Relaxed structures: In0.25Ga0.75As/AlP on AlAs0.45P0.55(110)

Each layer is strained to the substrate's lattice, and an alloy is one quasirandom cell.

Bulk In0.25Ga0.75As, strained in its (110) plane (16 As, 12 Ga and 4 In atoms), relaxed in r2SCAN+rVV10:
32
Lattice="7.8545 0 0 0 11.108 0 0 0 8.3505" pbc="T T T"
As 1.963 4.214 0.944
As 5.891 4.195 0.936
As 2.046 9.673 0.932
In 7.828 0.034 0.996
Ga 3.939 5.601 0.99
Ga 7.842 5.604 0.993
As 5.812 9.577 1.042
Ga 3.955 11.095 0.989
As 3.927 1.175 3.122
In 1.993 2.841 3.145
In 5.864 2.84 3.145
As 4.002 6.809 3.135
As 7.774 6.829 3.131
As 0.001 1.269 3.245
Ga 5.875 8.309 3.152
In 1.972 8.364 3.152
As 5.889 9.657 5.237
As 1.978 4.244 5.314
As 5.876 4.225 5.323
Ga 3.939 5.616 5.261
Ga 7.841 5.607 5.266
As 1.963 9.752 5.339
Ga 3.951 11.105 5.264
Ga 7.83 11.103 5.282
As 7.843 1.476 7.207
As 3.946 1.382 7.304
Ga 1.989 2.827 7.286
Ga 5.87 2.835 7.287
As 3.928 6.941 7.293
As 0 6.963 7.305
Ga 1.978 8.335 7.293
Ga 5.878 8.335 7.299

Bulk AlP, strained in its (110) plane (AlP), relaxed in r2SCAN+rVV10:
{"group": "Imm2", "cell": {"a": 3.827, "b": 3.927, "c": 5.554}, "sites": [["Al", "2b", 0, 0.5, 0.2517], ["P", "2a", 0, 0, 0.4983]]}

A superlattice of the two layers (32 Al, 32 As, 24 Ga, 8 In and 32 P atoms), relaxed in r2SCAN:
128
Lattice="7.8545 0 0 0 11.108 0 0 0 32.0082" pbc="T T T"
As 5.893 4.19 0.932
As 2.049 9.656 0.929
In 7.829 0.034 0.994
As 1.963 4.223 0.957
Ga 3.943 5.621 0.985
Ga 7.84 5.625 0.996
Ga 3.953 11.105 0.997
As 5.808 9.564 1.071
As 3.926 1.183 3.134
As 4.003 6.816 3.146
As 7.772 6.837 3.144
As 0.002 1.271 3.25
In 1.992 2.853 3.16
In 5.864 2.85 3.155
Ga 5.874 8.32 3.187
In 1.971 8.373 3.169
Ga 3.949 0.005 5.278
Ga 7.83 0.004 5.3
As 1.977 4.248 5.335
As 5.875 4.228 5.342
Ga 3.938 5.622 5.275
Ga 7.84 5.612 5.279
As 5.888 9.667 5.265
As 1.963 9.758 5.359
As 7.842 1.48 7.233
As 3.944 1.389 7.319
Ga 1.988 2.833 7.31
Ga 5.869 2.841 7.312
As 3.927 6.946 7.313
As 7.853 6.967 7.32
Ga 1.976 8.341 7.318
Ga 5.877 8.342 7.322
As 1.961 4.218 9.322
As 5.89 4.197 9.318
As 2.042 9.677 9.314
In 7.827 0.048 9.385
Ga 3.938 5.603 9.364
Ga 7.84 5.608 9.359
As 5.811 9.586 9.413
Ga 3.952 11.101 9.353
As 3.925 1.19 11.48
In 1.992 2.858 11.533
In 5.863 2.854 11.543
As 4.001 6.805 11.514
As 7.771 6.833 11.492
Ga 5.872 8.311 11.517
In 1.971 8.365 11.538
As 0.002 1.283 11.641
Ga 3.949 0.006 13.61
Ga 7.838 5.624 13.628
As 5.889 9.664 13.593
Ga 7.828 0.006 13.68
As 5.881 4.222 13.743
As 1.969 4.252 13.714
Ga 3.94 5.633 13.655
As 1.962 9.755 13.729
As 3.935 1.391 15.637
As 7.845 1.394 15.685
Ga 1.964 2.821 15.688
Ga 5.889 2.826 15.726
As 0 6.963 15.671
As 3.927 6.971 15.689
Ga 1.963 8.386 15.728
Ga 5.891 8.385 15.679
P 1.964 4.165 17.644
P 5.891 9.738 17.629
Al 3.927 11.081 17.646
P 5.89 4.178 17.664
Al 0.002 5.516 17.654
Al 3.925 5.515 17.663
P 1.963 9.741 17.664
Al 0 11.078 17.67
P 3.928 1.393 19.549
Al 1.964 2.756 19.548
P 0.001 6.948 19.548
Al 5.891 8.313 19.533
P 7.854 1.397 19.559
Al 5.89 2.757 19.556
P 3.926 6.949 19.552
Al 1.964 8.313 19.552
P 1.964 4.172 21.458
P 5.891 4.173 21.462
Al 0 5.541 21.464
Al 3.928 5.54 21.464
P 1.964 9.724 21.463
P 5.891 9.72 21.454
Al 0 11.091 21.464
Al 3.928 11.092 21.463
P 0 1.395 23.37
P 3.929 1.392 23.379
Al 1.965 2.764 23.372
Al 5.891 2.764 23.372
P 0.001 6.948 23.38
P 3.928 6.948 23.377
Al 1.965 8.316 23.373
Al 5.891 8.317 23.374
P 1.966 4.172 25.285
P 5.891 4.173 25.281
Al 0.001 5.542 25.297
Al 3.929 5.543 25.291
P 1.964 9.726 25.281
P 5.892 9.723 25.292
Al 0.001 11.091 25.277
Al 3.929 11.093 25.296
P 0.001 1.388 27.184
P 3.93 1.386 27.218
Al 1.966 2.755 27.191
Al 5.892 2.756 27.184
P 0.002 6.949 27.217
P 3.928 6.958 27.202
Al 1.964 8.322 27.194
Al 5.893 8.323 27.215
P 1.973 4.17 29.092
P 5.886 4.179 29.076
Al 0.003 5.528 29.128
Al 3.928 5.528 29.099
P 1.965 9.728 29.103
P 5.894 9.727 29.14
Al 0.002 11.093 29.099
Al 3.929 11.09 29.144
P 7.854 1.478 30.931
Al 1.985 2.767 30.998
Al 5.878 2.766 30.966
P 0.001 6.948 31.036
P 3.93 6.922 31.009
Al 1.977 8.266 30.968
Al 5.881 8.267 31.018
P 3.938 1.39 31.068
